Relaxed structures: P4/mmm FePt(101) on P6/mmm MgB2(0001)

2 cells of FePt(101) on 3 of MgB2(0001), with [11-1] along [1-100]; the film is strained by −0.1% and −2.6% in the plane and +1.5% along its normal. The learned potential PET-MAD placed the film on the substrate, for up to three pairs of terminations. DFT then relaxed up to 6 Å on each side of the interface, with the rest of the substrate held and the rest of the film rigid, and the same atoms of each slab alone.

The interface (24 B, 12 Fe, 12 Mg and 12 Pt atoms), relaxed in r2SCAN+rVV10:
60
Lattice="0 5.3131 0 -4.6013 -2.6565 0 0 0 38.4" pbc="T T F"
Mg -3.067 0.002 6.706
Mg 0 0.001 6.706
Mg -1.534 2.658 6.706
B -3.067 -1.771 8.358
B -1.534 -0.884 8.357
B -4.6 0.886 8.358
B -1.533 0.886 8.358
B -3.068 1.772 8.357
B 0 1.772 8.357
Mg -3.068 0.003 10.095
Mg 0 0.003 10.095
Mg -1.534 2.659 10.095
B -3.067 -1.771 11.783
B -1.534 -0.885 11.783
B -1.534 0.886 11.783
B -3.067 1.771 11.783
B 0 1.771 11.783
B 0 3.542 11.783
Mg -3.067 0 13.528
Mg 0 0 13.528
Mg -1.534 2.657 13.528
B -1.54 -0.883 15.285
B -4.594 0.876 15.285
B -1.525 0.877 15.299
B -3.081 1.776 15.299
B -0.013 1.772 15.3
B -3.055 3.533 15.299
Mg -4.591 -2.644 17.022
Mg -3.069 -0.006 17.011
Mg -1.547 2.631 17.024
B -0.013 3.538 18.602
B -1.523 4.417 18.601
B -1.538 0.843 18.876
B -3.106 1.747 18.875
B -0.003 1.793 18.856
B -3.037 3.551 18.855
Fe -4.24 -2.043 20.7
Pt -1.923 -0.66 20.681
Pt -4.206 0.656 20.682
Fe -1.902 2.006 20.73
Fe -2.694 0.639 22.914
Pt -0.392 1.958 22.908
Pt -2.703 3.287 22.904
Fe -0.404 4.603 22.917
Fe -3.49 -0.744 25.121
Pt -1.188 0.587 25.121
Pt -3.491 1.912 25.119
Fe -1.189 3.244 25.113
Fe -4.277 -2.107 27.33
Pt -1.976 -0.779 27.33
Pt -4.277 0.549 27.33
Fe -1.976 1.878 27.33
Fe -2.783 0.479 29.559
Pt -0.483 1.808 29.559
Pt -2.783 3.136 29.559
Fe -0.483 4.464 29.559
Fe -3.591 -0.919 31.788
Pt -1.29 0.409 31.788
Pt -3.591 1.738 31.788
Fe -1.29 3.066 31.788

The strained slab of P4/mmm FePt(101) alone (12 Fe and 12 Pt atoms), relaxed in r2SCAN+rVV10:
24
Lattice="0 5.3131 0 -4.6013 -2.6565 0 0 0 25.6" pbc="T T F"
Fe -3.99 -1.634 7.13
Fe -1.684 2.347 7.13
Pt -1.683 -0.301 7.417
Pt -3.978 1.036 7.414
Pt -0.486 1.772 9.378
Pt -2.785 3.103 9.379
Fe -2.801 0.426 9.621
Fe -0.494 4.408 9.621
Fe -3.561 -0.889 11.693
Pt -1.24 0.465 11.713
Pt -3.538 1.799 11.716
Fe -1.253 3.092 11.693
Fe -4.311 -2.196 13.915
Pt -2.01 -0.867 13.915
Pt -4.311 0.461 13.915
Fe -2.01 1.789 13.915
Fe -2.817 0.391 16.144
Pt -0.516 1.719 16.144
Pt -2.817 3.047 16.144
Fe -0.516 4.376 16.144
Fe -3.624 -1.008 18.373
Pt -1.324 0.321 18.373
Pt -3.624 1.649 18.373
Fe -1.324 2.977 18.373
